Relaxed surfaces of SrPdSn3 (I4mm)

Miller indices refer to the conventional cell with roughly a = 4.8 Å, c = 11.2 Å. A slab's termination, or an adsorbate's site, needn't be the most stable one. Unless it was free, the lattice is the bulk crystal's, which may come from another functional.

A (112) slab (3 Pd, 9 Sn and 3 Sr atoms), relaxed in RPBE with the first 9 atoms held:
15
Lattice="6.7428 0 0 0 6.9526 0 0 0 22.7307" pbc="T T F"
Pd 3.34 0 7.134
Sn 1.458 1.907 7.116
Sn 1.458 5.045 7.116
Sr 4.8 3.476 7.462
Sn 5.911 0 7.696
Pd 1.761 3.476 9.429
Sr 3.187 0 10.286
Sn 6.568 1.738 10.292
Sn 6.568 5.214 10.292
Sn 4.067 3.476 10.859
Pd 0.132 0 12.43
Sr 1.394 3.476 13.059
Sn 4.87 1.744 13.365
Sn 4.87 5.208 13.365
Sn 2.455 0 13.838

A (112) slab with H added as an adsorbate (1 H, 3 Pd, 9 Sn and 3 Sr atoms), relaxed in RPBE with the first 9 atoms held:
16
Lattice="6.7428 0 0 0 6.9526 0 0 0 22.7307" pbc="T T F"
Sn 2.444 0 6.403
Sn 4.851 1.759 6.894
Sn 4.851 5.193 6.894
Sr 1.399 3.476 7.18
Pd 0.114 0 7.8
Sn 4.044 3.476 9.429
Sr 3.187 0 9.944
Sn 6.568 1.738 9.938
Sn 6.568 5.214 9.938
Pd 1.731 3.461 10.743
Sn 5.858 0.043 12.492
Sr 4.813 3.501 12.82
Sn 1.596 1.715 12.961
Sn 1.331 4.94 13.046
Pd 3.377 6.624 13.315
H 4.031 5.386 14.221

A (112) slab with H added as an adsorbate (1 H, 3 Pd, 9 Sn and 3 Sr atoms), relaxed in RPBE with the first 9 atoms held:
16
Lattice="6.7428 0 0 0 6.9526 0 0 0 22.7307" pbc="T T F"
Pd 3.34 0 7.134
Sn 1.458 1.907 7.116
Sn 1.458 5.045 7.116
Sr 4.8 3.476 7.462
Sn 5.911 0 7.696
Pd 1.761 3.476 9.429
Sr 3.187 0 10.286
Sn 6.568 1.738 10.292
Sn 6.568 5.214 10.292
Sn 4.092 3.465 10.851
H 1.909 6.236 12.408
Pd 0.325 0.001 12.451
Sr 1.457 3.537 13.039
Sn 5.03 1.749 13.312
Sn 5.018 5.185 13.372
Sn 2.63 0.032 14.189

A (112) slab with H added as an adsorbate (1 H, 3 Pd, 9 Sn and 3 Sr atoms), relaxed in RPBE with the first 9 atoms held:
16
Lattice="6.7428 0 0 0 6.9526 0 0 0 22.7307" pbc="T T F"
Pd 3.34 0 7.134
Sn 1.458 1.907 7.116
Sn 1.458 5.045 7.116
Sr 4.8 3.476 7.462
Sn 5.911 0 7.696
Pd 1.761 3.476 9.429
Sr 3.187 0 10.286
Sn 6.568 1.738 10.292
Sn 6.568 5.214 10.292
Sn 4.105 3.476 10.834
Pd 0.187 0 12.426
Sr 1.459 3.476 12.981
Sn 5.029 1.819 13.367
Sn 5.029 5.134 13.367
Sn 2.564 0 13.764
H 2.584 0 15.532

A (112) slab with CO added as an adsorbate (1 C, 1 O, 3 Pd, 9 Sn and 3 Sr atoms), relaxed in RPBE with the first 9 atoms held:
17
Lattice="6.7428 0 0 0 6.9526 0 0 0 22.7307" pbc="T T F"
Sn 2.444 0 6.403
Sn 4.851 1.759 6.894
Sn 4.851 5.193 6.894
Sr 1.399 3.476 7.18
Pd 0.114 0 7.8
Sn 4.044 3.476 9.429
Sr 3.187 0 9.944
Sn 6.568 1.738 9.938
Sn 6.568 5.214 9.938
Pd 1.727 3.476 10.746
Sn 5.839 6.949 12.491
Sr 4.825 3.471 12.801
Sn 1.475 1.817 12.979
Sn 1.48 5.137 12.978
Pd 3.424 0.003 13.669
C 3.754 0.007 15.594
O 3.904 0.007 16.742

A (112) slab (3 Pd, 9 Sn and 3 Sr atoms), relaxed in RPBE with the first 9 atoms held:
15
Lattice="6.7428 0 0 0 6.9526 0 0 0 22.7307" pbc="T T F"
Sn 2.444 0 6.403
Sn 4.851 1.759 6.894
Sn 4.851 5.193 6.894
Sr 1.399 3.476 7.18
Pd 0.114 0 7.8
Sn 4.044 3.476 9.429
Sr 3.187 0 9.944
Sn 6.568 1.738 9.938
Sn 6.568 5.214 9.938
Pd 1.723 3.476 10.751
Sn 5.884 0.001 12.54
Sr 4.797 3.477 12.754
Pd 3.32 0.002 13.089
Sn 1.447 1.906 13.072
Sn 1.449 5.05 13.067
